Relaxed structures from a DFT study of the reaction O-Hf(MeCp)2(OMe)* + O3 → O-Hf(MeCp)(OMe)(MeCpO3)* (oxidant's insertion; following O-H* + Hf(MeCp)2Me(OMe) → O-Hf(MeCp)2(OMe)* + CH4; the grafted Hf is bonded to one O of the surface) on α-cristobalite SiO2(101) with 4.9 single silanols per nm²

They can include metastable forms and reference structures, such as a clean host or a free molecule. Learned potentials proposed many of the starting structures, and made any amorphous part.

A slab (C13H32HfO68Si32), relaxed in r2SCAN+rVV10 with the first 40 atoms held:
146
Lattice="12.8567 0 0 -2.0524 12.6918 0 0 0 27.5" pbc="T T F"
H 7.08 2.814 6
H 3.353 5.987 6
H -0.375 9.16 6
H 8.755 12.333 6
H 1.73 0.184 6.474
H 10.859 3.357 6.474
H 7.132 6.53 6.474
H 3.405 9.703 6.474
O 5.86 1.102 7.332
O 2.133 4.275 7.332
O 11.262 7.448 7.332
O 7.535 10.621 7.332
Si 6.589 2.542 7.355
Si 2.862 5.715 7.355
Si -0.866 8.888 7.355
Si 8.264 12.061 7.355
Si 2.254 0.295 7.843
O 9.267 0.518 7.773
Si 11.383 3.467 7.843
O 5.539 3.691 7.773
Si 7.656 6.64 7.843
O 1.812 6.864 7.773
Si 3.929 9.813 7.843
O 10.941 10.037 7.773
O 0 2.816 7.898
O 9.129 5.989 7.898
O 5.402 9.162 7.898
O 1.675 12.335 7.898
Si 5.232 0.017 8.345
O 2.383 1.84 8.29
Si 1.505 3.19 8.345
O 11.512 5.013 8.29
Si 10.634 6.363 8.345
O 7.785 8.186 8.29
Si 6.907 9.536 8.345
O 4.058 11.358 8.29
O 7.806 2.577 8.414
O 4.078 5.75 8.414
O 0.351 8.923 8.414
O 9.481 12.096 8.414
Si 9.108 1.723 8.837
Si 5.374 4.888 8.845
O 10.408 2.678 8.865
O 6.678 5.843 8.866
Si 1.654 8.067 8.85
O 2.953 9.026 8.861
Si 10.779 11.237 8.853
O -0.775 12.192 8.865
O 5.255 0.659 9.826
O 1.489 3.816 9.834
O 10.693 6.99 9.831
O 6.909 10.182 9.829
O 8.922 1.129 10.323
O 5.154 4.262 10.317
O 1.506 7.487 10.349
O 10.578 10.66 10.349
O 9.259 5.317 11.236
Si 4.628 0.415 11.289
Si 0.913 3.594 11.325
Si 10.058 6.725 11.286
O 5.552 8.479 11.267
Si 6.299 9.913 11.299
O 1.792 11.693 11.279
O 0.155 2.165 11.388
O 9.03 7.926 11.622
O 3.615 1.615 11.659
O -0.106 4.783 11.717
O 5.264 11.077 11.717
Si 9.463 1.322 11.828
Si 5.736 4.452 11.812
O 7.206 3.801 11.942
Si 2.017 7.71 11.87
Si -1.741 10.83 11.869
O 10.923 0.675 12.036
O -0.273 10.182 12.026
O 5.882 6.019 12.148
O 3.48 7.065 12.114
O 9.603 2.881 12.239
O 2.147 9.277 12.239
Si 8.718 4.235 12.311
Si 5.04 7.383 12.349
O -1.603 12.387 12.276
O 5.811 0.419 12.391
Si 12.448 1.053 12.424
O 2.145 3.655 12.367
O 11.2 6.734 12.427
O 7.5 9.937 12.384
Si 1.246 10.614 12.36
Si 8.806 9.063 12.749
O 8.423 0.555 12.79
Si 3.43 2.772 12.781
Si -0.288 5.952 12.836
O 0.957 6.977 12.832
O 10.087 10.044 12.847
Si 5.081 12.265 12.804
O 4.754 3.698 12.852
O 8.822 4.873 13.801
O 5.312 7.922 13.859
O 1.291 11.233 13.859
O -0.219 1.549 13.958
H 6.249 7.928 14.102
O 8.444 8.348 14.176
H 2.09 11.669 14.179
O 3.205 2.149 14.264
O -0.362 5.391 14.343
H 8.87 7.5 14.346
O 4.873 11.724 14.297
H 2.302 1.864 14.447
H 7.353 2.134 14.388
H 11.987 2.127 14.391
H 9.466 4.399 14.37
H 11.819 4.747 14.607
H 3.193 9.274 14.913
H 9.5 0.674 15.084
O 10.701 3.401 15.129
C 7.624 1.819 15.385
H 5.895 9.441 15.52
C 8.747 1.066 15.749
H 4.968 2.729 15.815
C 3.008 9.216 15.985
H 0.82 12.375 16.011
H 2.946 8.154 16.24
H 2.041 9.671 16.195
Hf 4.707 12.238 16.2
O 2.839 12.688 16.176
O 10.301 3.537 16.421
H 5.96 4.045 16.424
C 5.483 9.872 16.416
C 6.884 2.147 16.567
C 5.674 3.003 16.602
C 3.599 0.117 16.702
H 3.355 1.175 16.841
C 4.105 9.872 16.753
C 8.729 0.929 17.174
O 10.522 2.525 17.151
C 6.194 10.598 17.391
H 7.262 10.747 17.408
H 5.174 2.95 17.569
C 7.537 1.531 17.655
H 1.469 12.3 17.668
H 9.454 0.394 17.762
C 3.98 10.612 17.965
C 5.257 11.055 18.361
H 3.052 10.805 18.484
H 7.232 1.6 18.689
H 5.485 11.636 19.242

A slab (C13H32HfO68Si32), relaxed in r2SCAN+rVV10 with the first 40 atoms held:
146
Lattice="12.8567 0 0 -2.0524 12.6918 0 0 0 27.5" pbc="T T F"
H 7.08 2.814 6
H 3.353 5.987 6
H -0.375 9.16 6
H 8.755 12.333 6
H 1.73 0.184 6.474
H 10.859 3.357 6.474
H 7.132 6.53 6.474
H 3.405 9.703 6.474
O 5.86 1.102 7.332
O 2.133 4.275 7.332
O 11.262 7.448 7.332
O 7.535 10.621 7.332
Si 6.589 2.542 7.355
Si 2.862 5.715 7.355
Si -0.866 8.888 7.355
Si 8.264 12.061 7.355
Si 2.254 0.295 7.843
O 9.267 0.518 7.773
Si 11.383 3.467 7.843
O 5.539 3.691 7.773
Si 7.656 6.64 7.843
O 1.812 6.864 7.773
Si 3.929 9.813 7.843
O 10.941 10.037 7.773
O 0 2.816 7.898
O 9.129 5.989 7.898
O 5.402 9.162 7.898
O 1.675 12.335 7.898
Si 5.232 0.017 8.345
O 2.383 1.84 8.29
Si 1.505 3.19 8.345
O 11.512 5.013 8.29
Si 10.634 6.363 8.345
O 7.785 8.186 8.29
Si 6.907 9.536 8.345
O 4.058 11.358 8.29
O 7.806 2.577 8.414
O 4.078 5.75 8.414
O 0.351 8.923 8.414
O 9.481 12.096 8.414
Si 9.103 1.724 8.837
Si 5.375 4.89 8.838
O 10.411 2.671 8.867
O 6.679 5.844 8.865
Si 1.654 8.066 8.853
O 2.953 9.025 8.861
Si 10.777 11.236 8.857
O -0.774 12.19 8.865
O 5.277 0.645 9.829
O 10.714 7.005 9.822
O 6.916 10.186 9.826
O 1.502 3.768 9.861
O 8.866 1.16 10.327
O 5.146 4.263 10.304
O 1.508 7.486 10.353
O 10.566 10.664 10.354
O 9.333 5.256 11.168
O 5.554 8.467 11.24
Si 4.65 0.39 11.289
Si 10.085 6.688 11.267
Si 6.312 9.894 11.293
O 1.815 11.668 11.279
Si 0.961 3.543 11.371
O 0.196 2.122 11.46
O 9.016 7.847 11.619
O 3.65 1.596 11.656
O 5.279 11.056 11.727
Si 9.453 1.31 11.818
Si 5.762 4.454 11.782
O -0.059 4.736 11.758
O 10.914 0.649 11.904
O 7.234 3.796 11.867
Si 2.025 7.695 11.876
Si 11.099 10.797 11.88
O -0.274 10.173 11.997
O 5.907 6.019 12.127
O 3.492 7.057 12.11
O 9.599 2.855 12.298
Si 8.737 4.23 12.268
Si 5.055 7.376 12.332
O 2.141 9.261 12.259
O 5.826 0.397 12.404
Si 12.4 1.01 12.442
O 2.186 3.601 12.429
O 11.227 6.701 12.407
O 7.516 9.892 12.374
Si 1.238 10.6 12.357
O -1.656 12.336 12.35
Si 8.804 8.99 12.743
O 8.444 0.527 12.804
Si 3.493 2.735 12.801
O 4.8 3.698 12.83
Si -0.271 5.925 12.844
O 0.979 6.946 12.843
O 10.097 9.954 12.839
Si 5.098 12.243 12.81
O 8.798 4.988 13.703
O 5.333 7.928 13.837
O 1.247 11.229 13.851
O 12.393 1.463 13.996
H 6.273 7.956 14.072
O 8.429 8.262 14.16
H 2.052 11.601 14.23
O 3.307 2.092 14.273
H 11.839 2.184 14.315
H 8.75 7.356 14.253
O 4.876 11.702 14.304
H 7.46 2.146 14.415
H 9.218 4.476 14.422
O -0.374 5.39 14.364
H 3.967 1.454 14.577
H 11.744 4.845 14.657
H 3.167 9.185 14.786
H 9.485 0.561 15.199
O 10.433 3.481 15.322
C 7.663 1.812 15.422
H 5.25 3.164 15.615
H 5.778 9.376 15.634
C 8.713 0.97 15.832
C 2.869 9.188 15.833
H 1.887 9.654 15.917
O 4.804 0.111 15.998
H 2.769 8.143 16.138
Hf 4.623 12.221 16.186
H 2.878 0.8 16.262
O 9.906 3.38 16.542
C 5.292 9.834 16.479
C 6.892 2.175 16.575
C 5.739 3.107 16.587
O 8.743 3.881 16.645
C 3.581 0.101 16.716
C 3.89 9.87 16.679
H 1.082 11.795 16.685
H 6.093 4.112 16.837
C 8.607 0.812 17.239
H 4.999 2.822 17.336
C 5.92 10.546 17.521
H 6.985 10.667 17.643
C 7.438 1.476 17.678
H 3.743 0.387 17.76
H 9.303 0.275 17.863
C 3.663 10.622 17.868
H 2.694 10.833 18.296
C 4.906 11.031 18.39
H 7.095 1.557 18.699
H 5.06 11.614 19.285

A slab (C13H32HfO68Si32), relaxed in r2SCAN+rVV10 with the first 40 atoms held:
146
Lattice="12.8567 0 0 -2.0524 12.6918 0 0 0 27.5" pbc="T T F"
H 7.08 2.814 6
H 3.353 5.987 6
H -0.375 9.16 6
H 8.755 12.333 6
H 1.73 0.184 6.474
H 10.859 3.357 6.474
H 7.132 6.53 6.474
H 3.405 9.703 6.474
O 5.86 1.102 7.332
O 2.133 4.275 7.332
O 11.262 7.448 7.332
O 7.535 10.621 7.332
Si 6.589 2.542 7.355
Si 2.862 5.715 7.355
Si -0.866 8.888 7.355
Si 8.264 12.061 7.355
Si 2.254 0.295 7.843
O 9.267 0.518 7.773
Si 11.383 3.467 7.843
O 5.539 3.691 7.773
Si 7.656 6.64 7.843
O 1.812 6.864 7.773
Si 3.929 9.813 7.843
O 10.941 10.037 7.773
O 0 2.816 7.898
O 9.129 5.989 7.898
O 5.402 9.162 7.898
O 1.675 12.335 7.898
Si 5.232 0.017 8.345
O 2.383 1.84 8.29
Si 1.505 3.19 8.345
O 11.512 5.013 8.29
Si 10.634 6.363 8.345
O 7.785 8.186 8.29
Si 6.907 9.536 8.345
O 4.058 11.358 8.29
O 7.806 2.577 8.414
O 4.078 5.75 8.414
O 0.351 8.923 8.414
O 9.481 12.096 8.414
Si 9.107 1.72 8.843
Si 5.378 4.89 8.846
Si 10.777 11.237 8.844
O 10.408 2.676 8.863
O 6.678 5.849 8.865
Si 1.649 8.066 8.851
O 2.953 9.02 8.864
O -0.773 12.19 8.865
O 5.28 0.656 9.822
O 1.536 3.824 9.833
O 10.675 7.012 9.82
O 6.891 10.152 9.848
O 8.934 1.126 10.333
O 5.196 4.27 10.327
O 1.452 7.495 10.348
O 10.546 10.645 10.323
O 9.268 5.34 11.244
Si 4.673 0.402 11.287
O 0.18 2.142 11.3
Si 0.93 3.573 11.306
Si 10.057 6.752 11.284
O 1.906 11.649 11.318
O 5.533 8.543 11.408
Si 6.336 9.945 11.354
O 3.622 1.58 11.626
O -0.092 4.762 11.684
O 9.041 7.945 11.663
Si 9.505 1.357 11.828
Si 5.751 4.465 11.832
Si -1.703 10.822 11.811
O 5.345 11.156 11.77
Si 2.01 7.665 11.859
O -0.232 10.164 11.87
O 10.952 0.676 12.026
O 7.222 3.825 12.027
O 3.477 7.01 11.989
O 9.664 2.924 12.173
O 5.88 6.03 12.191
O -1.554 12.382 12.197
Si 8.757 4.251 12.328
O 2.148 9.221 12.284
Si 1.256 10.571 12.342
O 5.856 0.5 12.384
Si 12.489 1.043 12.359
O 2.123 3.587 12.406
O 11.237 6.757 12.386
Si 5.001 7.375 12.39
O 7.562 9.973 12.408
O 8.46 0.662 12.844
Si 3.437 2.722 12.757
O 4.737 3.688 12.833
Si -0.294 5.922 12.803
Si 8.864 9.098 12.788
O 10.167 10.058 12.834
Si 5.129 12.362 12.829
O 0.993 6.896 12.851
O 8.985 4.839 13.821
O 1.139 11.174 13.835
O 12.579 1.616 13.876
O 5.134 7.85 13.933
H 0.597 1.861 14.196
O 3.152 2.039 14.208
H 8.199 5.103 14.339
O -0.48 5.314 14.293
O 8.593 8.455 14.255
H 1.877 11.553 14.338
O 4.868 11.865 14.331
H 3.718 1.303 14.486
H 11.541 4.864 14.453
H 5.636 7.241 14.5
H 9.147 7.711 14.505
H 6.505 2.499 14.679
H 3.056 9.149 14.825
O 6.73 5.792 15.119
H 8.877 1.35 15.188
H 5.693 9.526 15.512
C 6.843 2.128 15.639
O 2.443 12.561 15.84
C 8.086 1.505 15.905
C 2.812 9.15 15.886
H 1.815 9.569 16.017
H 2.495 0.314 16.053
H 4.08 2.633 16.214
H 2.773 8.103 16.202
Hf 4.387 12.288 16.182
O 6.629 5.295 16.339
C 5.228 9.942 16.393
O 7.423 4.336 16.6
C 1.238 12.475 16.58
C 3.84 9.884 16.678
H 0.929 11.432 16.69
C 6.073 2.141 16.855
C 4.756 2.791 17.052
H 4.897 3.874 17.141
C 8.105 1.151 17.267
C 5.867 10.692 17.404
H 6.925 10.899 17.458
H 3.41 0.224 17.574
H 8.934 0.703 17.791
C 6.843 1.495 17.837
C 3.634 10.61 17.889
H 4.279 2.453 17.972
C 4.879 11.089 18.343
H 2.681 10.749 18.379
H 6.56 1.381 18.872
H 5.051 11.663 19.241

A slab (C13H32HfO68Si32), relaxed in r2SCAN+rVV10 with the first 40 atoms held:
146
Lattice="12.8567 0 0 -2.0524 12.6918 0 0 0 27.5" pbc="T T F"
H 7.08 2.814 6
H 3.353 5.987 6
H -0.375 9.16 6
H 8.755 12.333 6
H 1.73 0.184 6.474
H 10.859 3.357 6.474
H 7.132 6.53 6.474
H 3.405 9.703 6.474
O 5.86 1.102 7.332
O 2.133 4.275 7.332
O 11.262 7.448 7.332
O 7.535 10.621 7.332
Si 6.589 2.542 7.355
Si 2.862 5.715 7.355
Si -0.866 8.888 7.355
Si 8.264 12.061 7.355
Si 2.254 0.294 7.843
O 9.266 0.518 7.774
Si 11.383 3.467 7.843
O 5.539 3.691 7.774
Si 7.656 6.64 7.843
O 1.812 6.864 7.774
Si 3.929 9.813 7.843
O 10.942 10.037 7.774
O 0 2.816 7.898
O 9.129 5.989 7.898
O 5.402 9.162 7.898
O 1.675 12.335 7.898
Si 5.232 0.017 8.345
O 2.383 1.84 8.29
Si 1.505 3.19 8.345
O 11.512 5.013 8.29
Si 10.634 6.363 8.345
O 7.785 8.186 8.29
Si 6.907 9.536 8.345
O 4.058 11.358 8.29
O 7.806 2.577 8.414
O 4.078 5.75 8.414
O 0.351 8.923 8.414
O 9.48 12.096 8.414
Si 9.109 1.719 8.842
Si 10.775 11.236 8.85
O 10.406 2.68 8.863
Si 5.38 4.889 8.85
O 6.678 5.85 8.863
Si 1.651 8.066 8.857
O 2.953 9.021 8.864
O -0.774 12.188 8.867
O 5.256 0.645 9.827
O 1.551 3.831 9.825
O 10.654 7.022 9.819
O 6.874 10.195 9.824
O 8.951 1.108 10.325
O 5.223 4.272 10.337
O 10.53 10.656 10.336
O 1.472 7.504 10.364
O 0.143 2.137 11.24
O 9.206 5.365 11.222
Si 4.628 0.423 11.291
Si 0.903 3.566 11.273
Si 10.002 6.773 11.269
O 5.487 8.56 11.309
Si 6.267 9.98 11.307
O 1.826 11.684 11.341
O 3.597 1.629 11.602
O -0.13 4.759 11.613
O 8.989 7.964 11.654
O 5.266 11.173 11.736
Si 9.469 1.361 11.834
Si 11.09 10.829 11.844
Si 5.717 4.512 11.861
Si 1.958 7.697 11.9
O -0.299 10.178 11.942
O 10.928 0.73 12.108
O 9.608 2.938 12.142
O 7.187 3.9 12.146
O 3.431 7.081 12.129
O 5.824 6.087 12.165
O -1.61 12.39 12.233
Si 8.743 4.283 12.337
O 2.063 9.252 12.321
O 5.805 0.515 12.391
Si 12.48 1.079 12.358
O 2.057 3.592 12.409
O 11.179 6.761 12.379
Si 4.981 7.449 12.378
O 7.491 10.009 12.362
Si 1.192 10.615 12.388
Si -0.361 5.898 12.742
O 8.413 0.655 12.819
Si 3.394 2.747 12.757
O 4.672 3.742 12.833
O 0.915 6.884 12.841
Si 8.767 9.116 12.774
Si 5.072 12.361 12.83
O 10.078 10.064 12.852
O -0.152 1.737 13.837
O 9.011 4.882 13.826
O 5.21 7.997 13.889
O 1.1 11.23 13.874
H 9.937 4.929 14.107
H 0.759 1.695 14.16
O 3.084 2.056 14.191
O -0.728 5.182 14.164
H 6.134 7.999 14.178
O 8.355 8.48 14.212
H -0.338 4.317 14.329
H 1.815 11.694 14.34
O 4.833 11.848 14.323
H 6.886 2.403 14.379
H 8.725 7.652 14.538
H 3.732 1.455 14.603
H 3.092 9.227 14.867
O 6.659 5.776 15.084
H 9.094 1.111 15.216
C 7.101 2.098 15.395
H 4.788 3.536 15.54
H 5.676 9.627 15.685
O 4.479 0.083 15.79
C 8.273 1.428 15.84
C 2.787 9.264 15.912
H 1.782 9.681 15.965
H 2.47 0.46 16.059
O 7.388 5.473 16.069
O 8.445 6.155 16.24
Hf 4.391 12.447 16.161
H 2.739 8.23 16.267
C 6.27 2.342 16.514
C 5.008 3.135 16.526
C 5.165 10.078 16.52
C 1.249 12.662 16.571
C 3.767 10.039 16.727
H 0.976 11.614 16.721
H 4.148 2.549 16.853
C 8.157 1.238 17.23
H 5.108 3.977 17.215
C 5.756 10.875 17.524
H 3.43 0.442 17.551
C 6.901 1.761 17.64
H 6.81 11.078 17.627
H 8.89 0.776 17.871
C 3.501 10.822 17.886
H 2.527 10.985 18.322
C 4.72 11.329 18.382
H 6.524 1.79 18.653
H 4.843 11.951 19.255

A slab (C13H32HfO65Si32), relaxed in r2SCAN+rVV10 with the first 40 atoms held:
143
Lattice="12.8567 0 0 -2.0524 12.6918 0 0 0 27.5" pbc="T T F"
H 7.08 2.814 6
H 3.353 5.987 6
H -0.375 9.16 6
H 8.755 12.333 6
H 1.73 0.184 6.474
H 10.859 3.357 6.474
H 7.132 6.53 6.474
H 3.405 9.703 6.474
O 5.86 1.102 7.332
O 2.133 4.275 7.332
O 11.262 7.448 7.332
O 7.535 10.621 7.332
Si 6.589 2.542 7.355
Si 2.862 5.715 7.355
Si -0.866 8.888 7.355
Si 8.264 12.061 7.355
Si 2.254 0.294 7.843
O 9.266 0.518 7.774
Si 11.383 3.467 7.843
O 5.539 3.691 7.774
Si 7.656 6.64 7.843
O 1.812 6.864 7.774
Si 3.929 9.813 7.843
O 10.942 10.037 7.774
O 0 2.816 7.898
O 9.129 5.989 7.898
O 5.402 9.162 7.898
O 1.675 12.335 7.898
Si 5.232 0.017 8.345
O 2.383 1.84 8.29
Si 1.505 3.19 8.345
O 11.512 5.013 8.29
Si 10.634 6.363 8.345
O 7.785 8.186 8.29
Si 6.907 9.536 8.345
O 4.058 11.358 8.29
O 7.806 2.577 8.414
O 4.078 5.75 8.414
O 0.351 8.923 8.414
O 9.48 12.096 8.414
Si 9.107 1.722 8.838
Si 5.376 4.888 8.848
O 10.406 2.681 8.865
O 6.68 5.844 8.866
Si 1.653 8.065 8.86
O 2.954 9.021 8.863
Si 10.779 11.239 8.853
O -0.775 12.193 8.865
O 5.25 0.643 9.83
O 1.539 3.857 9.807
O 10.657 6.976 9.838
O 6.891 10.187 9.828
O 8.926 1.13 10.322
O 5.182 4.267 10.327
O 1.488 7.505 10.369
O 10.572 10.676 10.353
Si 4.641 0.423 11.308
O 0.123 2.199 11.26
Si 0.905 3.618 11.26
Si 10.033 6.779 11.306
O 5.545 8.51 11.301
Si 6.279 9.954 11.305
O 9.227 5.377 11.369
O 1.833 11.686 11.356
O 3.607 1.627 11.625
O -0.122 4.816 11.599
O 9.037 8.001 11.632
O 5.253 11.124 11.723
Si 9.467 1.334 11.826
Si 5.711 4.47 11.841
Si 1.999 7.698 11.9
Si -1.735 10.87 11.866
O 10.939 0.708 12.024
O 7.178 3.814 12.043
O -0.275 10.214 12.015
O 3.471 7.072 12.115
O 9.599 2.902 12.218
O 5.863 6.039 12.167
Si 12.469 1.108 12.346
O 2.097 9.252 12.316
O -1.593 12.434 12.256
O 5.834 0.486 12.393
O 2.087 3.646 12.355
Si 8.701 4.234 12.374
O 11.21 6.795 12.418
Si 5.026 7.408 12.372
O 7.492 9.999 12.378
Si 1.238 10.622 12.427
O 8.439 0.586 12.801
Si 3.387 2.766 12.758
O 4.69 3.723 12.85
Si -0.32 5.927 12.762
Si 8.798 9.143 12.757
Si 5.084 12.307 12.833
O 0.967 6.891 12.857
O 10.087 10.112 12.858
O -0.138 1.698 13.848
O 8.891 4.831 13.89
O 5.265 7.941 13.886
O 1.206 11.222 13.92
H -0.337 2.628 14.011
H 6.193 8.017 14.148
O 3.13 2.113 14.217
O -0.566 5.161 14.184
O 8.426 8.447 14.188
H 2.252 1.734 14.345
O 4.895 11.772 14.319
H 6.818 2.251 14.381
H 1.948 11.638 14.389
H 11.367 5.133 14.453
H 8.951 7.69 14.462
H 8.538 4.274 14.595
H 9.176 1.107 15.049
H 3.257 9.174 15.025
C 7.158 2.018 15.382
H 5.902 9.573 15.619
C 8.402 1.413 15.736
H 2.663 0.002 16.002
H 4.384 2.549 15.958
O 2.653 12.537 16.023
C 3.03 9.21 16.09
H 2.05 9.668 16.219
Hf 4.599 12.351 16.208
H 2.969 8.175 16.44
H 5.226 3.996 16.491
C 5.462 10.01 16.5
C 6.415 2.232 16.568
C 5.103 2.927 16.683
C 1.433 12.575 16.711
C 4.091 9.952 16.835
C 8.411 1.23 17.129
H 1.261 11.644 17.266
H 3.456 0.717 17.419
C 6.134 10.817 17.445
H 7.19 11.04 17.447
C 7.172 1.701 17.638
H 9.213 0.797 17.706
H 4.689 2.818 17.686
C 3.924 10.727 18.015
C 5.177 11.255 18.394
H 2.988 10.891 18.53
H 6.872 1.716 18.676
H 5.369 11.884 19.249

A slab (C13H32HfO68Si32), relaxed in r2SCAN+rVV10 with the first 40 atoms held:
146
Lattice="12.8567 0 0 -2.0524 12.6918 0 0 0 27.5" pbc="T T F"
H 7.08 2.814 6
H 3.353 5.987 6
H -0.375 9.16 6
H 8.755 12.333 6
H 1.73 0.184 6.474
H 10.859 3.357 6.474
H 7.132 6.53 6.474
H 3.405 9.703 6.474
O 5.86 1.102 7.332
O 2.133 4.275 7.332
O 11.262 7.448 7.332
O 7.535 10.621 7.332
Si 6.589 2.542 7.355
Si 2.862 5.715 7.355
Si -0.866 8.888 7.355
Si 8.264 12.061 7.355
Si 2.254 0.295 7.843
O 9.267 0.518 7.773
Si 11.383 3.467 7.843
O 5.539 3.691 7.773
Si 7.656 6.64 7.843
O 1.812 6.864 7.773
Si 3.929 9.813 7.843
O 10.941 10.037 7.773
O 0 2.816 7.898
O 9.129 5.989 7.898
O 5.402 9.162 7.898
O 1.675 12.335 7.898
Si 5.232 0.017 8.345
O 2.383 1.84 8.29
Si 1.505 3.19 8.345
O 11.512 5.013 8.29
Si 10.634 6.363 8.345
O 7.785 8.186 8.29
Si 6.907 9.536 8.345
O 4.058 11.358 8.29
O 7.806 2.577 8.414
O 4.078 5.75 8.414
O 0.351 8.923 8.414
O 9.481 12.096 8.414
Si 5.376 4.89 8.844
Si 1.655 8.067 8.849
Si 9.106 1.72 8.857
O 10.408 2.675 8.862
O 6.679 5.845 8.865
O 2.951 9.028 8.863
Si 10.782 11.238 8.854
O -0.773 12.194 8.864
O 5.228 0.666 9.817
O 1.496 3.845 9.818
O 10.658 6.978 9.835
O 6.914 10.185 9.822
O 5.159 4.275 10.319
O 8.923 1.165 10.361
O 1.499 7.494 10.351
O 10.622 10.662 10.359
Si 4.586 0.476 11.275
O 0.092 2.198 11.296
Si 0.848 3.63 11.277
O 9.205 5.354 11.317
Si 10.007 6.758 11.293
O 5.501 8.526 11.271
Si 6.261 9.956 11.278
O 1.735 11.755 11.327
O 3.567 1.679 11.605
O -0.168 4.836 11.626
O 9.001 7.988 11.593
O 5.223 11.146 11.614
Si 5.681 4.495 11.831
Si 9.403 1.361 11.901
Si 1.986 7.716 11.879
Si 11.083 10.884 11.896
O 7.134 3.832 12.045
O 10.877 0.743 12.119
O 5.835 6.066 12.156
O 3.448 7.097 12.157
O 2.107 9.293 12.232
O -0.297 10.278 12.182
O 9.518 2.924 12.301
O -1.652 12.45 12.265
O 5.778 0.515 12.359
Si 12.412 1.135 12.403
O 2.038 3.683 12.367
Si 8.649 4.281 12.4
O 11.167 6.792 12.419
Si 5.012 7.437 12.37
O 7.446 9.982 12.379
Si 1.258 10.643 12.395
Si 3.337 2.81 12.75
Si 8.756 9.107 12.738
O 8.359 0.549 12.826
O 4.638 3.77 12.833
Si -0.343 5.964 12.787
O 0.915 6.977 12.829
O 10.033 10.099 12.845
Si 5.009 12.282 12.754
O 8.785 5.036 13.832
O -0.279 1.76 13.891
O 5.27 7.997 13.872
O 1.587 11.202 13.925
H 6.196 8.158 14.106
O 8.4 8.368 14.149
H 0.614 2.003 14.165
O 2.958 2.14 14.168
O 4.651 11.621 14.168
O -0.435 5.32 14.266
H 8.765 7.484 14.278
H 1.006 11.893 14.273
H 11.723 4.683 14.438
H 8.457 4.604 14.64
H 3.539 1.517 14.661
H 6.498 1.833 14.69
H 2.936 8.211 14.682
H 5.786 4.376 15.029
O 8.422 2.153 15.131
H 1.299 8.758 15.094
C 2.255 8.429 15.501
C 7.097 1.862 15.607
Hf 3.475 11.775 15.734
O 4.037 0.407 15.839
H 4.674 3.421 16.013
C 5.603 3.991 16.032
H 2.076 7.492 16.034
O 8.975 2.95 16.207
H 5.027 9.12 16.188
H 7.946 0.057 16.447
O 7.946 3.939 16.358
C 2.844 9.438 16.429
C 7.012 0.63 16.525
C 6.74 3.112 16.496
H 2.562 1.654 16.57
H 5.471 4.833 16.715
C 4.223 9.626 16.701
C 3.297 0.935 16.937
C 2.126 10.309 17.291
H 1.05 10.41 17.313
H 2.769 0.133 17.461
H 3.965 1.441 17.638
C 4.35 10.603 17.72
C 6.819 1.216 17.867
C 6.619 2.539 17.868
C 3.047 11.017 18.091
H 5.276 10.962 18.141
H 6.418 3.16 18.731
H 6.817 0.613 18.77
H 2.805 11.774 18.822
